Relaxed structures from a DFT study of Te on Si's site in Si (Fd-3m)

They can include metastable forms, forms that only their symmetry keeps from distorting, and reference structures, such as a clean host or a free molecule. Many lattices were held, and may come from another functional. Learned potentials proposed many of the starting structures, and made any amorphous part.

A supercell with the defect (215 Si and 1 Te atoms), relaxed in r2SCAN:
216
Lattice="16.3327 0 0 0 0 16.3327 0 -16.3327 0" pbc="T T T"
Si 6.131 -15.652 0.691
Si 11.567 -15.651 0.686
Si 0.684 -15.649 0.686
Si 3.402 -12.931 0.684
Si 8.846 -12.929 0.681
Si 14.291 -12.926 0.685
Si 0.681 -10.202 0.69
Si 6.124 -10.208 0.681
Si 11.568 -10.206 0.68
Si 3.404 -7.486 0.681
Si 8.847 -7.485 0.68
Si 14.29 -7.487 0.682
Si 0.682 -4.766 0.686
Si 6.126 -4.765 0.68
Si 11.569 -4.764 0.68
Si 3.407 -2.041 0.685
Si 8.845 -2.043 0.682
Si 14.29 -2.043 0.686
Si 4.764 -14.29 2.043
Si 10.205 -14.29 2.042
Si 15.652 -14.29 2.042
Si 2.043 -11.569 2.043
Si 7.485 -11.569 2.042
Si 12.929 -11.567 2.041
Si 4.764 -8.847 2.042
Si 10.208 -8.847 2.041
Si 15.652 -8.845 2.04
Si 2.043 -6.128 2.043
Si 7.486 -6.125 2.041
Si 12.93 -6.124 2.04
Si 4.766 -3.404 2.041
Si 10.208 -3.403 2.04
Si 15.653 -3.404 2.042
Si 2.043 -0.68 2.042
Si 7.488 -0.681 2.04
Si 12.929 -0.68 2.042
Si 3.402 -15.654 3.402
Si 8.837 -15.652 3.396
Si 14.288 -15.652 3.399
Si 0.679 -12.93 3.402
Si 6.124 -12.93 3.404
Si 11.567 -12.929 3.4
Si 3.403 -10.209 3.404
Si 8.846 -10.208 3.403
Si 14.287 -10.202 3.396
Si 0.681 -7.495 3.396
Si 6.124 -7.487 3.403
Si 11.568 -7.486 3.401
Si 3.403 -4.766 3.4
Si 8.847 -4.765 3.401
Si 14.289 -4.767 3.398
Si 0.681 -2.045 3.399
Si 6.131 -2.046 3.396
Si 11.565 -2.043 3.398
Si 15.652 -6.139 4.745
Si 10.193 -0.68 4.745
Si 2.042 -14.291 4.764
Si 7.484 -14.29 4.763
Si 12.928 -14.292 4.757
Si 4.763 -11.57 4.764
Si 10.208 -11.569 4.764
Si 15.652 -11.559 4.753
Si 2.043 -8.849 4.764
Si 7.485 -8.847 4.763
Si 12.929 -8.846 4.761
Si 4.764 -6.125 4.764
Si 10.208 -6.125 4.761
Si 2.041 -3.404 4.757
Si 7.487 -3.404 4.761
Si 12.925 -3.408 4.753
Si 4.774 -0.681 4.753
Si 15.649 -0.684 4.757
Si 0.676 -15.657 6.122
Si 6.125 -15.654 6.125
Si 11.548 -15.649 6.102
Si 3.4 -12.933 6.128
Si 8.844 -12.931 6.125
Si 14.281 -12.914 6.109
Si 0.679 -10.208 6.125
Si 6.124 -10.209 6.125
Si 11.567 -10.206 6.124
Si 3.402 -7.489 6.125
Si 8.846 -7.486 6.123
Si 14.292 -7.49 6.12
Si 0.684 -4.785 6.102
Si 6.127 -4.766 6.124
Si 11.569 -4.764 6.124
Si 3.419 -2.052 6.109
Si 8.842 -2.041 6.12
Si 14.284 -2.048 6.114
Si 15.63 -3.452 7.441
Si 12.88 -0.703 7.44
Si 4.764 -14.291 7.486
Si 10.208 -14.291 7.485
Si 15.662 -14.258 7.452
Si 2.042 -11.569 7.486
Si 7.484 -11.569 7.485
Si 12.929 -11.563 7.486
Si 4.764 -8.849 7.485
Si 10.205 -8.848 7.484
Si 15.652 -8.847 7.484
Si 2.042 -6.125 7.485
Si 7.485 -6.128 7.484
Si 12.926 -6.132 7.48
Si 4.77 -3.404 7.486
Si 10.2 -3.406 7.48
Si 2.076 -0.67 7.452
Si 7.486 -0.68 7.484
Si 14.074 -15.472 8.665
Si 0.861 -2.257 8.666
Si 8.842 -15.649 8.844
Si 6.126 -12.93 8.848
Si 11.548 -12.907 8.843
Si 3.402 -10.208 8.849
Si 8.837 -10.202 8.847
Si 14.288 -10.204 8.847
Si 0.684 -7.491 8.844
Si 6.131 -7.495 8.847
Si 11.566 -7.491 8.845
Si 3.425 -4.784 8.843
Si 8.842 -4.766 8.845
Si 14.289 -4.782 8.843
Si 6.129 -2.045 8.847
Si 11.551 -2.044 8.843
Si 3.405 -15.657 8.851
Si 0.676 -12.928 8.851
Si 2.076 -14.257 10.198
Si 7.486 -14.29 10.208
Si 12.881 -14.247 10.229
Si 4.775 -11.558 10.208
Si 10.194 -11.551 10.208
Si 15.649 -11.562 10.211
Si 2.043 -8.847 10.208
Si 7.488 -8.845 10.208
Si 12.929 -8.848 10.207
Si 4.782 -6.139 10.208
Si 10.203 -6.13 10.201
Si 15.654 -6.135 10.206
Si 2.086 -3.452 10.229
Si 7.485 -3.404 10.207
Si 12.904 -3.429 10.177
Si 4.771 -0.684 10.211
Si 10.198 -0.678 10.206
Te 15.681 -0.651 10.181
Si 6.129 -15.652 11.572
Si 11.551 -15.648 11.571
Si 3.419 -12.914 11.579
Si 8.842 -12.926 11.569
Si 14.285 -12.92 11.576
Si 0.681 -10.204 11.572
Si 6.131 -10.202 11.574
Si 11.565 -10.203 11.571
Si 3.407 -7.49 11.569
Si 8.845 -7.487 11.571
Si 14.29 -7.491 11.57
Si 0.684 -4.782 11.571
Si 6.13 -4.767 11.571
Si 11.559 -4.774 11.572
Si 3.414 -2.048 11.576
Si 8.842 -2.043 11.57
Si 14.158 -2.174 11.701
Si 0.865 -15.469 11.788
Si 4.77 -14.291 12.932
Si 10.201 -14.285 12.934
Si 2.042 -11.563 12.932
Si 7.487 -11.567 12.932
Si 12.925 -11.559 12.935
Si 4.766 -8.846 12.932
Si 10.208 -8.845 12.93
Si 15.653 -8.847 12.932
Si 2.048 -6.132 12.934
Si 7.488 -6.124 12.93
Si 12.932 -6.125 12.928
Si 4.774 -3.408 12.935
Si 10.207 -3.401 12.928
Si 7.485 -0.68 12.932
Si 15.631 -14.246 12.98
Si 15.682 -3.428 12.956
Si 2.087 -0.702 12.98
Si 12.904 -0.65 12.956
Si 8.842 -15.651 14.294
Si 3.426 -15.648 14.313
Si 14.289 -15.648 14.309
Si 0.685 -12.907 14.312
Si 6.127 -12.929 14.293
Si 11.569 -12.93 14.291
Si 3.403 -10.206 14.293
Si 8.847 -10.206 14.292
Si 14.29 -10.203 14.295
Si 0.682 -7.491 14.294
Si 6.126 -7.486 14.292
Si 11.569 -7.486 14.291
Si 3.403 -4.764 14.291
Si 8.847 -4.764 14.292
Si 14.288 -4.773 14.301
Si 0.685 -2.044 14.309
Si 6.13 -2.043 14.295
Si 11.559 -2.045 14.301
Si 10.21 -6.122 15.65
Si 2.042 -14.291 15.652
Si 7.485 -14.29 15.656
Si 12.926 -14.285 15.66
Si 4.764 -11.569 15.653
Si 10.208 -11.566 15.652
Si 15.652 -11.551 15.667
Si 2.043 -8.848 15.656
Si 7.486 -8.847 15.652
Si 12.93 -8.845 15.652
Si 4.767 -6.124 15.652
Si 15.659 -6.13 15.657
Si 2.048 -3.406 15.66
Si 7.487 -3.403 15.652
Si 12.932 -3.401 15.653
Si 4.782 -0.68 15.667
Si 10.203 -0.674 15.657
Si 15.655 -0.678 15.662
